Relaxed crystal structures

Li3Tl (Fm-3m), relaxed in PBE:
{"group": "Fm-3m", "cell": {"a": 6.677}, "sites": [["Li", "4a", 0, 0, 0], ["Li", "8c", 0.25, 0.25, 0.25], ["Tl", "4b", 0.5, 0.5, 0.5]]}

LiNi2Si (Fm-3m), relaxed in PBE:
{"group": "Fm-3m", "cell": {"a": 5.545}, "sites": [["Li", "4a", 0, 0, 0], ["Ni", "8c", 0.25, 0.25, 0.25], ["Si", "4b", 0.5, 0.5, 0.5]]}

Ni2VAl (Fm-3m), relaxed in PBE:
{"group": "Fm-3m", "cell": {"a": 5.801}, "sites": [["V", "4a", 0, 0, 0], ["Ni", "8c", 0.25, 0.25, 0.25], ["Al", "4b", 0.5, 0.5, 0.5]]}

V3Cr (Fm-3m), relaxed in PBE:
{"group": "Fm-3m", "cell": {"a": 5.907}, "sites": [["V", "4a", 0, 0, 0], ["V", "8c", 0.25, 0.25, 0.25], ["Cr", "4b", 0.5, 0.5, 0.5]]}

Ti3Mo (Fm-3m), relaxed in PBE:
{"group": "Fm-3m", "cell": {"a": 6.426}, "sites": [["Ti", "4a", 0, 0, 0], ["Ti", "8c", 0.25, 0.25, 0.25], ["Mo", "4b", 0.5, 0.5, 0.5]]}

SrCa3 (Fm-3m), relaxed in PBE:
{"group": "Fm-3m", "cell": {"a": 8.951}, "sites": [["Ca", "4a", 0, 0, 0], ["Ca", "8c", 0.25, 0.25, 0.25], ["Sr", "4b", 0.5, 0.5, 0.5]]}
